Relaxed surfaces of Mg3Ni20B6 (Fm-3m)

Miller indices refer to the conventional cell with roughly a = 10.4 Å. A slab's termination, or an adsorbate's site, needn't be the most stable one. Unless it was free, the lattice is the bulk crystal's, which may come from another functional.

A (111) slab (12 B, 6 Mg and 40 Ni atoms), relaxed in PBEsol with the first 23 atoms held:
58
Lattice="7.3873 0 0 -3.6937 6.3976 0 0 0 25.4405" pbc="T T F"
Ni -1.693 3.288 10.867
Ni 1.693 3.288 10.867
Ni 0 6.219 10.867
Ni 1.259 0.727 11.137
Ni 6.129 0.727 11.137
Ni 3.694 4.944 11.137
B 0 2.31 11.558
B -1.693 5.243 11.558
B 1.693 5.243 11.558
Mg 3.694 2.133 11.684
Ni 0 4.265 12.249
Mg 0 0 13.192
Ni 2.517 0 13.192
Ni 4.87 0 13.192
Ni -1.259 2.18 13.192
Ni 1.259 2.18 13.192
Ni -2.435 4.218 13.192
Ni 2.435 4.218 13.192
Ni 3.694 2.133 14.135
Mg 0 4.265 14.7
B 2 1.155 14.825
B 5.387 1.155 14.825
B 3.694 4.088 14.825
Mg 3.694 2.133 6.629
Ni -1.193 2.158 7.291
Ni 1.193 2.158 7.291
Ni -2.421 4.285 7.291
Ni 2.421 4.285 7.291
Ni -1.228 6.352 7.291
Ni 1.228 6.352 7.291
Ni 0 4.265 7.984
Mg 0 0 8.389
B -1.657 3.308 8.836
B 1.657 3.308 8.836
B 0 6.178 8.836
Ni 2.458 1.419 9.189
Ni 4.929 1.419 9.189
Ni 3.694 3.559 9.189
Ni 0 2.275 9.5
Ni -1.724 5.26 9.5
Ni 1.724 5.26 9.5
Ni 0 1.469 15.274
Ni -2.422 5.663 15.274
Ni 2.422 5.663 15.274
Ni 3.694 0.167 15.503
Ni 1.992 3.115 15.503
Ni 5.396 3.115 15.503
Ni 1.968 1.136 16.877
Ni 5.419 1.136 16.877
Ni 3.694 4.125 16.877
Ni 0 2.854 17.225
Ni -1.222 4.971 17.225
Ni 1.222 4.971 17.225
B 3.694 0.233 17.5
B 2.049 3.082 17.5
B 5.339 3.082 17.5
Mg 0 0 17.811
Ni 3.694 2.133 18.167

A (110) slab (18 B, 9 Mg and 60 Ni atoms), relaxed in PBEsol with the first 29 atoms held:
87
Lattice="7.3873 0 0 0 10.4472 0 0 0 24.2244" pbc="T T F"
Ni 1.259 1.78 10.936
Ni 6.129 1.78 10.936
Ni 3.694 5.224 10.854
Ni 1.259 8.667 10.936
Ni 6.129 8.667 10.936
Ni 0 4.027 11.37
B 1.693 5.224 11.37
B 5.694 5.224 11.37
Ni 0 6.42 11.37
B 2 0 11.677
B 5.387 0 11.677
Ni 3.694 1.197 11.678
Ni 3.694 9.25 11.678
Ni 2.435 3.444 12.112
Ni 4.952 3.444 12.112
Ni 2.435 7.003 12.112
Ni 4.952 7.003 12.112
Ni 0 0 12.194
Ni 2.001 1.197 13.371
Ni 5.386 1.197 13.371
B 3.694 2.395 13.371
Mg 0 2.612 13.371
Ni 1.177 5.224 13.371
Mg 3.694 5.224 13.371
Ni 6.211 5.224 13.371
Mg 0 7.835 13.371
B 3.694 8.053 13.371
Ni 2.001 9.25 13.371
Ni 5.386 9.25 13.371
Ni 0 0 7.269
Ni 2.49 3.519 7.432
Ni 4.897 3.519 7.432
Ni 2.49 6.929 7.432
Ni 4.897 6.929 7.432
Ni 3.694 1.2 7.679
Ni 3.694 9.247 7.679
B 2.017 0 7.753
B 5.37 0 7.753
Ni 0 3.962 7.935
Ni 0 6.485 7.935
B 1.618 5.224 8.02
B 5.769 5.224 8.02
Ni 1.277 1.773 8.357
Ni 6.11 1.773 8.357
Ni 1.277 8.674 8.357
Ni 6.11 8.674 8.357
Ni 3.694 5.224 8.463
Mg 0 0 9.688
Ni 2.525 0 9.692
Ni 4.862 0 9.692
Mg 3.694 2.6 9.695
B 0 2.82 9.653
Ni 1.683 4.019 9.691
Ni 5.704 4.019 9.691
Ni 1.683 6.428 9.691
Ni 5.704 6.428 9.691
B 0 7.627 9.653
Mg 3.694 7.847 9.695
Ni 0 0 14.612
Ni 2.435 3.423 14.653
Ni 4.952 3.423 14.653
Ni 2.435 7.024 14.653
Ni 4.952 7.024 14.653
B 2.014 0 15.008
B 5.373 0 15.008
Ni 3.694 1.222 15.053
Ni 3.694 9.225 15.053
Ni 0 4.046 15.258
Ni 0 6.401 15.258
B 1.733 5.224 15.357
B 5.655 5.224 15.357
Ni 1.247 1.758 15.905
Ni 6.14 1.758 15.905
Ni 1.247 8.69 15.905
Ni 6.14 8.69 15.905
Ni 3.694 5.224 16.089
Ni 2.541 0 16.892
Ni 4.847 0 16.892
B 0 2.899 16.878
B 0 7.548 16.878
Ni 1.586 4.043 16.989
Ni 5.801 4.043 16.989
Ni 1.586 6.404 16.989
Ni 5.801 6.404 16.989
Mg 3.694 2.594 17.101
Mg 3.694 7.853 17.101
Mg 0 0 17.382

A (100) slab (12 B, 6 Mg and 40 Ni atoms), relaxed in PBEsol with the first 25 atoms held:
58
Lattice="7.3873 0 0 0 7.3873 0 0 0 24.1842" pbc="T T F"
Ni 3.694 1.177 10.604
B 1.693 1.693 10.604
B 5.694 1.693 10.604
Ni 1.177 3.694 10.604
Mg 3.694 3.694 10.604
Ni 6.211 3.694 10.604
B 1.693 5.694 10.604
B 5.694 5.694 10.604
Ni 3.694 6.211 10.604
Ni 1.693 0 11.801
Ni 5.695 0 11.801
Ni 0 1.693 11.801
Ni 0 5.695 11.801
Ni 2.435 2.435 12.384
Ni 4.952 2.435 12.384
Ni 2.435 4.952 12.384
Ni 4.952 4.952 12.384
B 0 0 12.998
Mg 3.694 0 13.216
Mg 0 3.694 13.216
B 3.694 3.694 13.433
Ni 1.259 1.259 14.048
Ni 6.129 1.259 14.048
Ni 1.259 6.129 14.048
Ni 6.129 6.129 14.048
Ni 1.181 1.181 7.261
Ni 6.206 1.181 7.261
Ni 1.181 6.206 7.261
Ni 6.206 6.206 7.261
Mg 3.694 0 7.79
Mg 0 3.694 7.79
B 3.694 3.694 8.161
B 0 0 8.306
Ni 2.411 2.411 8.772
Ni 4.976 2.411 8.772
Ni 2.411 4.976 8.772
Ni 4.976 4.976 8.772
Ni 1.744 0 9.411
Ni 5.644 0 9.411
Ni 0 1.744 9.411
Ni 0 5.644 9.411
Ni 3.694 1.999 14.583
Ni 1.999 3.694 14.583
Ni 5.388 3.694 14.583
Ni 3.694 5.388 14.583
Ni 2.518 0 15.744
Ni 4.869 0 15.744
Ni 0 2.518 15.744
Ni 0 4.869 15.744
B 1.996 1.996 15.825
B 5.391 1.996 15.825
B 1.996 5.391 15.825
B 5.391 5.391 15.825
Mg 0 0 16.164
Ni 3.694 1.904 16.894
Ni 1.904 3.694 16.894
Ni 5.483 3.694 16.894
Ni 3.694 5.483 16.894

A (311) slab (24 B, 12 Mg and 80 Ni atoms), relaxed in PBEsol with the first 45 atoms held:
116
Lattice="7.3873 0 0 -3.6937 12.2505 0 0 0 27.3784" pbc="T T F"
B -1.693 7.378 11.392
B 1.693 7.378 11.392
Ni -2.435 11.871 11.543
Ni 2.435 11.871 11.543
Ni 2.435 3.671 11.613
Ni 4.952 3.671 11.613
Ni 3.694 7.845 11.613
Ni 0 10.951 11.753
Ni 0 6.868 12.475
Ni 1.259 1.897 12.616
Ni 6.129 1.897 12.616
Ni 3.694 9.974 12.616
Ni 2.435 5.948 12.686
Ni 4.952 5.948 12.686
B -1.693 10.441 12.836
B 1.693 10.441 12.836
Mg 0 4.455 12.902
B 3.694 4.362 13.098
Ni -1.693 8.399 13.197
Ni 1.693 8.399 13.197
Ni 3.694 2.32 13.46
Mg 0 0 13.689
Ni 2.517 0 13.689
Ni 4.87 0 13.689
Ni 0 9.93 13.918
Ni 2.001 3.851 14.182
Ni 5.386 3.851 14.182
B 0 7.888 14.28
B 2 1.809 14.542
B 5.387 1.809 14.542
Mg 3.694 7.796 14.477
Ni -1.259 6.303 14.693
Ni 1.259 6.303 14.693
Ni 0 2.277 14.763
Ni -2.435 10.353 14.763
Ni 2.435 10.353 14.763
Ni 3.694 5.382 14.903
Ni 3.694 1.3 15.625
Ni 1.259 0.379 15.836
Ni 6.129 0.379 15.836
Ni 0 4.405 15.766
Ni -1.259 8.579 15.766
Ni 1.259 8.579 15.766
B 2 4.873 15.986
B 5.387 4.873 15.986
Mg 0 11.243 7.108
Ni 0 1.472 7.588
Ni -2.523 11.286 7.563
Ni 2.523 11.286 7.563
Ni 2.01 2.762 7.925
Ni 5.377 2.762 7.925
Mg 0 6.637 8.142
B 1.724 0.747 8.265
B 5.664 0.747 8.265
Ni 2.37 5.15 8.364
Ni 5.017 5.15 8.364
B 3.694 6.557 8.361
Ni 0 4.029 8.527
Ni -1.2 9.35 8.502
Ni 1.2 9.35 8.502
Ni 3.694 1.109 8.575
Ni 2.362 7.477 9.402
Ni 5.025 7.477 9.402
Mg 3.694 9.771 9.438
Ni 0 0.061 9.459
Ni 3.694 3.276 9.537
Ni -1.234 11.516 9.531
Ni 1.234 11.516 9.531
B 1.694 3.764 9.679
B 5.693 3.764 9.679
B 0 9.914 9.996
Ni 1.654 1.719 10.051
Ni 5.733 1.719 10.051
Ni 0 7.886 10.289
Ni -1.161 5.564 10.524
Ni 1.161 5.564 10.524
Mg 3.694 5.578 10.53
Ni 0 3.268 10.812
Ni -1.74 9.424 11.017
Ni 1.74 9.424 11.017
B 0 1.203 11.17
Mg 3.694 1.117 11.337
Mg 0 11.153 16.04
B 3.694 11.055 16.208
Ni 1.936 2.811 16.362
Ni 5.451 2.811 16.362
Ni 3.694 8.98 16.589
Mg 0 6.677 16.849
Ni 2.531 6.675 16.857
Ni 4.856 6.675 16.857
Ni 3.694 4.36 17.058
Ni -2.03 10.519 17.295
Ni 2.03 10.519 17.295
B 3.694 2.289 17.37
B -1.992 8.472 17.715
B 1.992 8.472 17.715
Ni 0 8.988 17.8
Ni 2.399 0.729 17.936
Ni 4.989 0.729 17.936
Ni 3.694 12.202 17.948
Mg 0 2.435 17.989
Ni -1.314 4.764 17.958
Ni 1.314 4.764 17.958
Ni 2.533 2.959 18.791
Ni 4.854 2.959 18.791
Ni 3.694 8.058 18.819
Ni 0 11.191 18.814
B 0 5.665 19.027
Ni -1.312 7.074 19.022
Ni 1.312 7.074 19.022
B -2.025 11.463 19.015
B 2.025 11.463 19.015
Mg 3.694 5.544 19.25
Ni 3.694 10.375 19.29
Ni -1.577 9.466 19.457
Ni 1.577 9.466 19.457
